Relaxed structures: I4/mcm Pt3Ge(211) on Fm-3m MgO(100)

2 cells of Pt3Ge(211) on 11 of MgO(100), with [1-31] along [01-2]; the film is strained by −2.2% and −4.4% in the plane and +6.8% along its normal. The learned potential PET-MAD placed the film on the substrate, for up to three pairs of terminations. DFT then relaxed up to 6 Å on each side of the interface, with the rest of the substrate held and the rest of the film rigid, and the same atoms of each slab alone.

The strained slab of I4/mcm Pt3Ge(211) alone (20 Ge and 60 Pt atoms), relaxed in r2SCAN+rVV10:
80
Lattice="2.9591 8.8772 0 -8.8772 5.9181 0 0 0 25.6" pbc="T T F"
Ge -5.102 4.501 7.1
Ge -0.403 1.23 7.331
Pt -3.377 8.762 7.51
Pt -5.598 10.326 7.534
Pt -2.985 3.38 7.553
Pt 0.943 5.675 7.601
Pt -6.984 6.206 7.626
Pt -1.174 7.338 7.566
Pt 0.365 9.551 8.076
Pt -4.049 12.422 8.165
Pt -3.569 6.022 8.303
Pt -7.838 8.884 8.266
Ge -1.234 4.936 8.419
Ge -5.471 7.992 8.438
Pt 2.466 7.829 8.463
Pt -1.994 10.783 8.659
Pt -1.317 2.594 9.63
Ge -2.008 8.465 9.58
Ge -6.487 11.422 9.566
Pt -5.77 5.455 9.931
Pt 0.203 7.315 9.974
Pt -4.307 10.278 10.024
Pt -8.2 6.768 10.1
Pt -3.699 3.821 10.159
Pt 0.383 4.589 10.557
Pt -4.045 7.579 10.569
Pt -1.994 5.851 10.897
Pt -6.461 8.78 10.919
Pt -0.431 9.971 10.895
Pt -4.992 12.929 10.89
Ge 1.719 8.794 11.21
Ge -2.748 11.806 11.187
Ge -2.06 3.526 11.996
Ge -6.525 6.525 12.041
Pt 1.54 6.479 12.294
Pt -2.865 9.475 12.289
Pt 0.094 2.428 12.376
Pt -4.328 5.387 12.41
Pt -0.882 7.727 12.58
Pt -5.321 10.686 12.58
Pt -4.058 2.732 13.152
Pt -8.496 5.691 13.152
Pt -0.614 5.024 13.351
Pt -5.052 7.983 13.351
Pt 0.901 9.86 13.378
Pt -3.537 12.819 13.378
Ge -2.836 6.847 13.725
Ge -7.275 9.806 13.725
Ge 0.76 7.492 14.473
Ge -3.679 10.451 14.473
Pt -1.438 9.368 14.806
Pt -5.877 12.327 14.806
Pt -2.976 4.626 14.876
Pt -7.415 7.585 14.876
Pt -0.971 2.848 15.156
Pt -5.409 5.807 15.156
Pt -1.177 6.678 15.643
Pt -5.615 9.637 15.643
Pt 2.206 9.002 15.725
Pt -2.233 11.961 15.725
Pt 0.829 4.954 15.834
Pt -3.609 7.913 15.834
Ge 0.036 10.776 16.225
Ge -4.403 13.735 16.225
Ge 0.56 2.516 17.232
Ge -3.879 5.475 17.232
Pt -0.021 8.519 17.32
Pt -4.46 11.478 17.32
Pt -1.441 4.501 17.398
Pt -5.88 7.46 17.398
Pt 2.061 6.844 17.58
Pt -2.378 9.803 17.58
Pt -3.799 3.145 18.119
Pt -8.238 6.104 18.119
Pt -2.314 7.137 18.117
Pt -6.753 10.096 18.117
Pt -1.523 1.797 18.243
Pt -5.962 4.757 18.243
Ge -0.031 6.176 18.482
Ge -4.469 9.135 18.482
